Relaxed structures from a DFT study of interstitial O near the interface of amorphous HfO2 on amorphous InGaZnO4

They can include metastable forms and reference structures, such as a clean host or a free molecule. Learned potentials proposed many of the starting structures, and made any amorphous part.

A periodic cell (Ga20Hf40In20O161Zn20), relaxed in r2SCAN:
261
Lattice="11 0 0 0 11 0 0 0 26.3517" pbc="T T T"
O 7.839 1.046 0.067
O 6.022 8.395 0.12
In 1.713 9.31 0.231
O 4.354 5.708 0.45
O 5.166 0.08 0.459
Ga 0.844 4.347 0.723
O 3.417 8.261 0.684
In 9.494 2.18 0.891
O 10.347 5.593 0.886
Zn 5.223 2.019 1
O 0.207 7.957 1.12
O 7.603 9.778 1.546
Zn 6.968 7.51 1.605
O 7.161 5.435 1.709
In 4.827 9.562 1.821
O 0.732 10.296 1.84
In 1.862 1.046 1.893
In 9.682 9.577 1.855
O 0.739 2.849 1.983
O 1.823 5.37 1.991
Zn 7.254 0.598 2.074
O 3.64 2.15 2.176
Ga 8.975 5.52 2.249
In 3.631 6.591 2.238
O 6.618 2.421 2.346
O 8.786 7.468 2.285
Ga 0.646 6.779 2.479
O 9.252 0.859 2.635
O 9.212 3.669 2.649
O 5.353 7.75 2.793
O 3.192 10.449 2.822
Zn 2.925 3.764 2.884
Zn 6.191 4.2 2.919
O 1.977 7.831 3.14
O 4.493 4.848 3.45
O 5.831 10.861 3.393
O 10.45 5.941 3.642
Ga 1.609 9.621 3.57
Zn 4.221 0.947 3.695
Zn 8.148 2.444 3.846
In 0.094 3.857 3.789
O 10.334 9.304 3.916
O 1.232 0.625 4.079
O 7.681 5.997 4.508
In 9.129 7.618 4.509
In 10.199 0.39 4.582
O 1.981 3.991 4.579
In 5.796 7.198 4.76
Ga 6.839 10.388 4.827
O 3.675 6.787 4.911
O 6.774 3.281 5.005
O 7.305 8.665 4.974
O 8.173 0.686 5.212
O 10.2 2.629 5.184
O 3.75 1.769 5.364
O 2.067 9.426 5.429
In 3.665 4.771 5.531
Ga 7.287 4.816 5.866
In 2.037 0.645 6.066
Zn 5.441 2.159 6.058
Ga 2.999 7.979 6.085
O 5.98 0.092 6.312
O 5.661 5.602 6.291
O 9.928 7.534 6.459
O 10.977 10.761 6.471
O 4.777 8.445 6.646
Zn 0.411 8.807 6.729
Ga 10.656 3.047 6.927
Ga 7.76 0.974 7.072
O 0.106 4.763 7.373
O 8.377 4.887 7.353
O 1.828 7.392 7.354
Ga 4.886 10.108 7.429
O 3.308 4.425 7.544
Ga 9.802 6.094 7.546
O 1.025 1.927 7.605
O 9.215 2.162 7.749
O 6.494 2.25 7.68
Zn 5.601 6.963 7.702
O 3.175 10.757 7.651
Zn 1.784 5.568 8.052
O 8.489 10.594 8.056
In 10.433 0.394 8.424
O 7.243 7.239 8.667
O 0.624 9.527 8.771
In 7.838 3.476 8.903
O 5.793 10.369 8.985
Zn 2.103 2.237 9.145
Ga 4.244 4.491 9.232
O 4.559 6.366 9.179
In 7.637 9.153 9.232
Ga 2.402 9.979 9.18
O 10.321 6.652 9.285
Zn 5.549 1.38 9.385
O 3.991 2.649 9.537
O 3.699 8.809 9.699
O 6.168 4.458 9.998
O 2.428 5.345 10.05
Ga 10.985 8.296 10.009
O 2.222 0.435 10.237
O 7.219 1.952 10.247
O 10.139 0.927 10.391
Ga 3.21 7.104 10.431
O 9.113 3.95 10.53
In 6.364 6.588 10.557
O 9.375 9.014 10.557
Ga 9.702 5.674 10.74
Ga 4.954 9.787 10.857
O 1.427 2.692 10.958
O 1.488 7.894 11.004
O 6.529 8.772 11.039
O 5.118 0.608 11.199
In 8.339 0.629 11.313
Zn 0.714 0.656 11.506
In 3.475 1.762 11.591
Ga 1.78 4.37 11.599
O 8.257 6.426 11.583
Zn 6.759 3.315 11.671
O 4.55 6.694 11.755
O 0.072 5.208 11.878
O 3.584 3.89 12.1
O 3.745 9.34 12.251
In 9.875 3.233 12.419
In 8.774 8.425 12.515
O 0.492 10.015 12.564
O 7.987 2.149 12.849
Ga 4.475 5.269 12.863
Ga 1.294 8.403 12.898
O 8.302 10.489 12.993
O 6.217 4.529 13.106
O 10.883 1.615 13.193
O 10.583 7.549 13.308
O 4.649 9.896 13.296
O 2.773 1.081 13.433
O 2.119 6.791 13.506
O 1.317 4.008 13.559
Zn 7.788 5.793 13.636
O 7.448 7.647 13.843
O 9.438 4.63 13.943
Zn 10.454 10.746 13.931
Zn 6.022 8.79 13.986
Hf 0.293 5.77 14.093
Hf 1.489 2.224 14.43
Zn 3.251 10.485 14.483
Hf 7.604 0.92 14.597
O 4.284 5.499 14.7
O 1.971 8.968 14.866
O 5.808 2.176 15.089
Hf 5.722 4.207 15.311
Hf 3.05 7.148 15.333
O 4.772 8.165 15.437
O 6.549 10.402 15.356
O 9.244 10.977 15.374
O 0.886 0.377 15.647
O 7.341 5.23 15.63
O 8.552 2.381 15.737
O 1.666 5.657 15.848
O 2.901 2.725 15.866
O 0.178 2.893 15.887
O 10.224 6.044 15.855
Hf 9.175 4.323 16.155
O 4.043 10.767 16.262
Hf 10.164 1.262 16.64
Hf 4.535 1.597 16.631
Hf 1.131 9.66 16.798
Hf 5.711 9.237 16.858
O 7.379 8.095 17.029
O 5.293 4.055 17.219
O 2.291 7.838 17.185
O 10.672 8.235 17.168
Hf 0.553 6.41 17.44
Hf 1.742 3.418 17.463
O 10.827 4.355 17.653
O 8.263 4.706 17.922
O 4.979 7.458 17.949
O 10.415 10.599 17.862
O 5.843 1.452 18.094
Hf 6.716 6.236 18.119
Hf 8.936 8.794 18.179
O 9.291 2.014 18.325
O 3.421 2.38 18.346
O 2.249 10.274 18.278
O 0.98 1.906 18.465
O 2.049 5.192 18.575
O 7.883 10.452 18.612
O 5.078 9.9 18.739
Hf 3.478 8.503 19.045
Hf 5.208 3.279 19.202
Hf 9.734 3.837 19.301
O 10.517 6.141 19.327
O 8.033 7.225 19.251
O 5.745 5.321 19.605
Hf 9.568 0.469 19.663
Hf 2.495 0.85 19.664
O 1.587 7.807 19.734
Hf 6.236 0.252 19.847
O 9.902 8.927 20.01
O 6.812 2.558 20.213
O 4.508 1.302 20.405
Hf 1.311 5.795 20.39
O 8.541 4.825 20.526
O 0.437 0.214 20.585
O 2.891 9.969 20.63
O 0.374 4.03 20.68
O 4.188 7.625 20.71
O 9.605 2.258 20.793
O 4.119 3.865 20.81
Hf 9.207 6.714 20.93
O 8.053 0.191 20.988
Hf 0.714 9.161 21.078
O 2.207 2.024 21.349
O 5.936 9.932 21.535
Hf 4.605 5.742 21.604
Hf 7.523 3.571 21.787
O 0.096 7.019 21.784
Hf 0.32 2.261 21.874
O 7.866 7.833 21.901
O 2.485 5.936 22.002
Hf 4.07 2.352 22.324
O 6.45 5.232 22.259
Hf 4.106 9.233 22.282
Hf 7.851 9.784 22.442
O 2.019 8.695 22.622
O 10.049 9.563 22.583
O 3.958 0.238 22.849
O 6.108 2.45 22.893
O 8.882 5.588 22.867
O 5.035 7.395 23.122
O 4.097 4.309 23.221
O 8.666 2.884 23.319
O 0.564 0.827 23.447
O 0.361 3.415 23.517
Hf 1.479 6.965 23.473
Hf 7.196 6.717 23.575
O 8.48 0.097 24.045
O 7.22 8.746 24.152
O 3.219 2.136 24.298
Hf 9.638 4.426 24.388
Hf 10.368 10.424 24.394
O 3.909 9.274 24.527
O 6.084 0.299 24.554
Hf 7.246 2.003 24.608
O 0.04 6.026 24.611
O 2.904 6.345 24.723
Hf 4.085 0.253 24.872
O 5.847 5.82 24.891
O 0.57 8.627 24.897
Hf 1.161 2.073 24.997
Hf 3.966 4.35 25.187
O 8.448 6.333 25.269
Hf 4.54 7.416 25.333
O 5.532 3.049 25.723
O 8.199 3.6 25.672
Hf 7.23 10.025 25.803
O 10.759 0.816 25.925
O 10.714 3.345 25.927
Hf 10.112 7.275 25.892
O 9.27 9.253 25.928
O 2.223 3.695 26.011
O 2.345 0.39 26.107
Zn 6.815 4.846 26.267

A periodic cell (Ga20Hf40In20O161Zn20), relaxed in r2SCAN:
261
Lattice="11 0 0 0 11 0 0 0 26.3517" pbc="T T T"
O 7.864 1.043 0.061
O 6.045 8.398 0.113
In 1.724 9.314 0.234
O 4.375 5.707 0.447
O 5.18 0.087 0.465
Ga 0.872 4.347 0.719
O 3.432 8.264 0.678
In 9.519 2.174 0.88
O 10.379 5.604 0.899
Zn 5.23 2.025 0.992
O 0.208 7.969 1.125
O 7.62 9.779 1.543
Zn 6.978 7.504 1.595
O 7.18 5.433 1.691
In 4.84 9.566 1.818
O 0.743 10.301 1.848
In 1.879 1.048 1.897
In 9.694 9.574 1.854
O 0.76 2.854 1.988
O 1.84 5.372 1.994
Zn 7.261 0.603 2.059
O 3.657 2.155 2.193
Ga 8.991 5.521 2.242
In 3.635 6.603 2.215
O 6.624 2.431 2.343
O 8.787 7.465 2.304
Ga 0.648 6.777 2.475
O 9.256 0.87 2.637
O 9.225 3.672 2.642
O 5.359 7.752 2.788
O 3.201 10.447 2.828
Zn 2.942 3.774 2.891
Zn 6.18 4.214 2.885
O 1.98 7.833 3.141
O 5.841 10.869 3.392
O 4.502 4.878 3.462
Ga 1.614 9.625 3.573
Zn 4.222 0.94 3.708
O 10.458 5.942 3.65
Zn 8.142 2.454 3.828
In 0.102 3.857 3.787
O 10.33 9.309 3.924
O 1.233 0.63 4.088
O 7.669 5.999 4.518
In 9.123 7.619 4.512
In 10.198 0.398 4.582
O 1.992 3.993 4.587
In 5.79 7.192 4.753
Ga 6.841 10.389 4.828
O 3.672 6.816 4.943
O 6.773 3.27 5.016
O 7.293 8.662 4.99
O 8.171 0.691 5.21
O 10.198 2.643 5.189
O 3.74 1.739 5.389
O 2.063 9.442 5.438
In 3.649 4.801 5.545
Ga 7.27 4.812 5.867
Zn 5.435 2.167 6.048
In 2.022 0.639 6.088
Ga 2.992 8.007 6.116
O 5.979 0.097 6.316
O 5.643 5.596 6.302
O 9.915 7.544 6.469
O 10.966 10.776 6.486
O 4.758 8.469 6.694
Zn 0.393 8.827 6.743
Ga 10.636 3.069 6.93
Ga 7.751 0.992 7.062
O 0.085 4.782 7.395
O 8.356 4.881 7.356
O 1.818 7.441 7.396
Ga 4.88 10.142 7.442
O 1 1.944 7.612
O 3.281 4.495 7.567
Ga 9.764 6.103 7.554
O 6.468 2.25 7.689
Zn 5.567 6.96 7.702
O 3.158 10.742 7.704
O 9.195 2.178 7.754
O 8.482 10.605 8.032
Zn 1.747 5.617 8.08
In 10.411 0.418 8.444
O 7.23 7.232 8.633
O 0.606 9.56 8.797
In 7.803 3.48 8.907
O 5.785 10.384 9.01
Zn 2.027 2.299 9.165
Ga 4.201 4.543 9.249
O 4.514 6.457 9.223
In 7.649 9.145 9.18
Ga 2.377 10.014 9.247
O 10.259 6.666 9.293
Zn 5.508 1.425 9.396
O 3.935 2.684 9.537
O 6.099 4.484 9.972
Ga 10.922 8.316 10
O 3.646 8.918 9.99
O 2.42 5.382 10.09
O 2.144 0.481 10.274
O 7.171 1.977 10.269
O 10.077 0.954 10.413
In 6.344 6.592 10.527
Ga 3.17 7.138 10.515
O 9.024 3.974 10.56
O 9.327 9.047 10.552
Ga 9.644 5.693 10.758
Ga 5.047 9.839 10.871
O 1.358 2.759 10.96
O 1.405 7.881 10.986
O 6.58 8.761 11.002
O 5.056 0.649 11.222
In 8.288 0.651 11.357
Zn 0.643 0.639 11.55
In 3.409 1.83 11.561
Ga 1.73 4.422 11.638
O 8.194 6.441 11.586
Zn 6.765 3.352 11.69
O 4.563 6.762 11.827
O 0.007 5.194 11.878
O 3.524 3.92 12.132
In 9.88 3.225 12.416
In 8.644 8.466 12.503
O 0.332 9.972 12.551
O 4.594 9.49 12.729
O 7.953 2.179 12.872
Ga 4.465 5.267 12.865
Ga 1.132 8.338 12.873
O 7.994 10.49 13.001
O 6.192 4.553 13.109
O 3.283 8.948 13.15
O 10.825 1.58 13.21
O 2.68 1.061 13.347
O 10.428 7.496 13.256
O 1.994 6.688 13.402
O 1.222 3.975 13.582
Zn 7.791 5.76 13.657
Zn 5.715 8.304 13.675
O 7.382 7.613 13.873
O 9.414 4.597 13.96
Zn 10.417 10.709 14.006
Hf 0.223 5.773 14.103
Zn 2.956 10.423 14.341
Hf 1.459 2.211 14.454
Hf 7.465 0.97 14.613
O 4.268 5.587 14.684
O 1.572 8.789 14.899
O 5.694 2.286 15.054
Hf 2.966 7.242 15.209
O 9.046 10.909 15.345
Hf 5.644 4.268 15.382
O 4.754 8.242 15.37
O 0.744 0.329 15.56
O 7.341 5.187 15.627
O 8.481 2.362 15.712
O 2.92 2.657 15.846
O 1.663 5.727 15.793
O 6.161 10.856 15.751
O 0.139 2.815 15.924
O 10.2 6.034 15.892
Hf 9.177 4.297 16.174
O 3.438 10.731 16.15
Hf 4.566 1.303 16.523
Hf 10.043 1.19 16.575
Hf 5.823 9.1 16.843
Hf 1.197 9.687 16.806
O 7.478 8.058 16.957
O 2.396 7.862 17.168
O 10.751 8.225 17.226
O 5.385 4.296 17.328
Hf 0.611 6.397 17.431
Hf 1.775 3.346 17.485
O 10.883 4.345 17.639
O 10.436 10.6 17.827
O 8.298 4.649 17.943
O 5.074 7.437 17.956
O 5.854 1.484 18.056
Hf 6.708 6.126 18.158
Hf 8.992 8.742 18.187
O 9.329 1.997 18.294
O 3.47 2.292 18.276
O 2.213 10.243 18.395
O 1.023 1.948 18.619
O 2.102 5.143 18.555
O 5.074 9.944 18.591
O 7.918 10.404 18.59
Hf 3.514 8.504 19.03
Hf 5.206 3.232 19.16
O 8.082 7.18 19.228
Hf 9.81 3.814 19.297
O 10.571 6.105 19.333
Hf 9.632 0.446 19.646
Hf 2.549 0.838 19.683
O 5.811 5.3 19.705
O 1.642 7.771 19.717
Hf 6.288 0.263 19.786
O 9.949 8.915 20.01
O 6.825 2.513 20.177
O 4.541 1.279 20.389
Hf 1.37 5.764 20.38
O 8.608 4.788 20.54
O 0.469 0.18 20.617
O 2.966 9.933 20.648
O 0.421 4.019 20.712
O 4.24 7.601 20.684
O 9.658 2.229 20.761
O 4.141 3.833 20.794
Hf 9.249 6.693 20.925
O 8.096 0.183 20.951
Hf 0.772 9.13 21.061
O 2.248 1.989 21.382
O 5.974 9.924 21.472
Hf 4.658 5.72 21.598
Hf 7.532 3.54 21.746
O 0.148 7.012 21.769
Hf 0.357 2.233 21.868
O 7.89 7.822 21.875
O 2.534 5.922 21.996
Hf 4.106 2.334 22.322
O 6.5 5.201 22.288
Hf 4.163 9.22 22.267
Hf 7.888 9.773 22.407
O 2.061 8.681 22.621
O 10.066 9.544 22.585
O 4.011 0.224 22.847
O 6.144 2.418 22.879
O 8.945 5.631 22.87
O 5.079 7.381 23.108
O 4.14 4.287 23.217
O 8.697 2.89 23.274
O 0.595 0.811 23.454
O 0.39 3.395 23.517
Hf 1.518 6.951 23.458
Hf 7.236 6.716 23.568
O 8.504 0.11 24.022
O 7.251 8.753 24.13
O 3.247 2.12 24.299
Hf 9.68 4.416 24.355
Hf 10.389 10.416 24.383
O 3.946 9.262 24.521
O 6.109 0.296 24.562
Hf 7.29 1.986 24.581
O 0.083 6.015 24.614
O 2.942 6.331 24.713
Hf 4.111 0.24 24.869
O 5.881 5.825 24.893
O 0.596 8.624 24.895
Hf 1.189 2.066 24.999
Hf 3.997 4.345 25.182
O 8.475 6.337 25.275
Hf 4.569 7.41 25.323
O 8.237 3.588 25.635
O 5.564 3.054 25.723
Hf 7.257 10.019 25.793
O 10.78 0.815 25.925
O 10.742 3.351 25.927
Hf 10.142 7.271 25.878
O 9.29 9.252 25.919
O 2.255 3.686 26.015
O 2.368 0.384 26.113
Zn 6.858 4.83 26.244

A periodic cell (Ga20Hf40In20O161Zn20, charge +1, net moment 1 μB), relaxed in r2SCAN:
261
Lattice="11 0 0 0 11 0 0 0 26.3517" pbc="T T T"
O 7.823 1.041 0.06
O 6.014 8.394 0.117
In 1.709 9.314 0.222
O 5.164 0.077 0.449
O 4.353 5.707 0.444
Ga 0.845 4.349 0.724
O 3.412 8.262 0.68
In 9.476 2.187 0.878
O 10.348 5.597 0.896
Zn 5.221 2.015 0.992
O 0.212 7.961 1.118
O 7.604 9.77 1.544
Zn 6.982 7.532 1.604
O 7.169 5.45 1.707
In 4.829 9.561 1.812
O 0.742 10.298 1.841
In 1.872 1.048 1.891
In 9.69 9.586 1.853
O 0.759 2.857 1.99
O 1.828 5.374 1.992
Zn 7.254 0.594 2.06
O 3.651 2.151 2.183
In 3.633 6.596 2.226
O 6.626 2.425 2.331
Ga 8.979 5.525 2.265
O 8.798 7.475 2.292
Ga 0.652 6.784 2.477
O 9.258 0.86 2.62
O 9.222 3.673 2.655
O 5.357 7.751 2.788
O 3.205 10.447 2.821
Zn 2.927 3.769 2.876
Zn 6.18 4.202 2.871
O 1.986 7.828 3.152
O 4.502 4.856 3.445
O 5.843 10.864 3.388
Ga 1.627 9.621 3.571
Zn 4.229 0.944 3.696
O 10.463 5.947 3.651
Zn 8.148 2.44 3.818
In 0.11 3.864 3.789
O 10.351 9.312 3.92
O 1.261 0.617 4.083
O 7.71 5.995 4.502
In 9.15 7.627 4.511
In 10.227 0.402 4.569
O 2.002 3.986 4.587
In 5.819 7.178 4.737
Ga 6.869 10.384 4.804
O 3.701 6.786 4.934
O 6.799 3.261 5.011
O 7.317 8.658 4.984
O 8.203 0.684 5.191
O 10.241 2.618 5.185
O 3.773 1.749 5.382
O 2.097 9.424 5.443
In 3.687 4.763 5.526
Ga 7.316 4.803 5.849
Zn 5.471 2.16 6.048
In 2.065 0.633 6.075
Ga 3.03 7.98 6.105
O 6.024 0.101 6.295
O 5.686 5.581 6.279
O 9.956 7.547 6.469
O 0.014 10.768 6.469
O 4.8 8.452 6.674
Zn 0.45 8.816 6.716
Ga 10.693 3.04 6.92
Ga 7.802 0.984 7.045
O 0.149 4.757 7.35
O 8.417 4.864 7.332
O 1.872 7.402 7.397
Ga 4.934 10.129 7.402
Ga 9.835 6.076 7.516
O 1.06 1.924 7.625
O 3.348 4.42 7.554
O 6.521 2.236 7.687
O 9.247 2.16 7.748
Zn 5.63 6.945 7.671
O 3.228 10.758 7.689
Zn 1.816 5.561 8.039
O 8.548 10.599 8.011
In 10.481 0.399 8.419
O 7.289 7.188 8.613
O 0.705 9.541 8.774
In 7.864 3.47 8.89
O 5.874 10.376 8.956
In 7.787 9.086 9.113
Zn 2.126 2.252 9.162
Ga 4.273 4.504 9.232
O 4.577 6.413 9.174
Ga 2.466 10.005 9.224
O 10.361 6.621 9.259
Zn 5.569 1.406 9.385
O 4.02 2.649 9.572
Ga 0.05 8.259 9.948
O 3.738 8.884 9.928
O 6.174 4.47 9.97
O 2.477 5.332 10.053
O 2.259 0.449 10.286
O 7.218 1.969 10.27
O 10.162 0.922 10.386
Ga 3.236 7.095 10.436
O 9.13 3.932 10.528
In 6.399 6.583 10.521
O 9.461 8.996 10.501
Ga 9.732 5.657 10.72
Ga 5.187 9.802 10.717
O 6.719 8.76 10.939
O 1.456 2.7 10.975
O 1.507 7.851 11
O 5.134 0.568 11.242
In 8.364 0.643 11.31
Zn 0.723 0.635 11.509
O 8.275 6.398 11.544
In 3.498 1.781 11.609
Ga 1.809 4.379 11.608
Zn 6.799 3.341 11.676
O 4.577 6.738 11.755
O 0.095 5.198 11.867
O 3.605 3.912 12.137
In 9.926 3.229 12.413
In 8.736 8.423 12.421
O 4.77 9.33 12.63
O 0.534 10.005 12.598
O 8.028 2.155 12.857
Ga 4.497 5.313 12.868
Ga 1.184 8.331 12.88
O 3.484 9.443 12.903
O 8.305 10.482 12.976
O 6.229 4.545 13.095
O 10.925 1.596 13.178
O 10.52 7.501 13.269
O 2.865 1.068 13.48
O 2.104 6.808 13.528
O 1.319 4.004 13.558
Zn 7.813 5.795 13.616
O 7.42 7.637 13.754
O 9.442 4.621 13.934
Zn 10.473 10.735 13.951
Hf 0.286 5.749 14.105
Zn 6.118 8.874 14.117
Hf 1.516 2.222 14.426
Hf 7.635 0.961 14.599
Zn 3.059 10.453 14.608
O 4.302 5.565 14.703
O 1.807 8.909 14.971
O 5.836 2.202 15.079
Hf 5.715 4.234 15.298
O 4.668 8.333 15.336
O 6.541 10.422 15.307
O 9.266 0.017 15.378
Hf 3.015 7.167 15.375
O 7.328 5.262 15.619
O 0.916 0.37 15.652
O 8.571 2.403 15.753
O 2.919 2.773 15.844
O 10.213 6.053 15.844
O 0.21 2.903 15.859
O 1.654 5.64 15.863
Hf 9.148 4.346 16.157
O 4.05 10.811 16.228
Hf 4.54 1.643 16.615
Hf 10.197 1.298 16.67
Hf 1.046 9.637 16.844
Hf 5.651 9.266 16.881
O 7.324 8.127 17.014
O 5.282 4.049 17.198
O 2.235 7.818 17.231
O 10.601 8.209 17.209
Hf 1.735 3.441 17.439
Hf 0.515 6.401 17.457
O 10.79 4.343 17.64
O 4.912 7.483 17.842
O 8.228 4.731 17.915
O 10.371 10.602 17.867
O 5.819 1.45 18.087
Hf 6.688 6.241 18.097
Hf 8.88 8.802 18.196
O 9.273 2.023 18.334
O 3.398 2.401 18.334
O 2.237 10.268 18.263
O 0.961 1.885 18.38
O 2.013 5.196 18.582
O 7.835 10.467 18.623
O 5.038 9.9 18.743
Hf 3.42 8.507 19.048
Hf 5.182 3.29 19.2
O 7.988 7.227 19.241
Hf 9.708 3.852 19.311
O 10.481 6.123 19.332
Hf 2.467 0.854 19.646
O 5.702 5.342 19.569
Hf 9.521 0.481 19.674
O 1.539 7.813 19.748
Hf 6.204 0.262 19.862
O 9.855 8.925 20.018
O 6.781 2.56 20.206
O 4.472 1.308 20.391
Hf 1.281 5.796 20.405
O 8.501 4.832 20.522
O 0.4 0.225 20.567
O 2.856 9.977 20.622
O 0.351 4.022 20.67
O 4.16 7.624 20.691
O 9.568 2.271 20.803
O 4.1 3.873 20.806
Hf 9.176 6.717 20.933
O 8.018 0.207 21.003
Hf 0.67 9.17 21.091
O 2.179 2.026 21.328
O 5.909 9.931 21.528
Hf 4.578 5.751 21.608
Hf 7.499 3.565 21.789
O 0.064 7.013 21.789
Hf 0.295 2.255 21.875
O 7.836 7.836 21.895
O 2.461 5.94 22.006
O 6.427 5.234 22.244
Hf 4.042 2.357 22.318
Hf 4.076 9.237 22.277
Hf 7.823 9.785 22.448
O 1.992 8.699 22.616
O 10.031 9.564 22.578
O 3.937 0.239 22.839
O 6.08 2.448 22.883
O 8.861 5.588 22.865
O 5.01 7.396 23.112
O 4.075 4.313 23.218
O 8.633 2.888 23.331
O 0.549 0.824 23.441
O 0.337 3.413 23.514
Hf 1.458 6.971 23.483
Hf 7.179 6.713 23.568
O 8.467 0.085 24.047
O 7.201 8.737 24.15
O 3.198 2.134 24.284
Hf 9.623 4.423 24.391
Hf 10.353 10.422 24.397
O 6.073 0.291 24.538
O 3.889 9.277 24.52
Hf 7.212 2.009 24.615
O 0.021 6.024 24.613
O 2.888 6.353 24.726
Hf 4.074 0.257 24.863
O 5.831 5.816 24.879
O 0.557 8.622 24.895
Hf 1.149 2.073 24.994
Hf 3.961 4.351 25.186
O 8.432 6.324 25.274
Hf 4.528 7.42 25.327
O 5.517 3.031 25.704
O 8.192 3.594 25.689
Hf 7.221 10.023 25.798
O 10.746 0.815 25.92
O 10.709 3.349 25.93
Hf 10.101 7.272 25.9
O 9.261 9.247 25.927
O 2.218 3.694 26.007
O 2.338 0.396 26.104
Zn 6.843 4.891 26.253
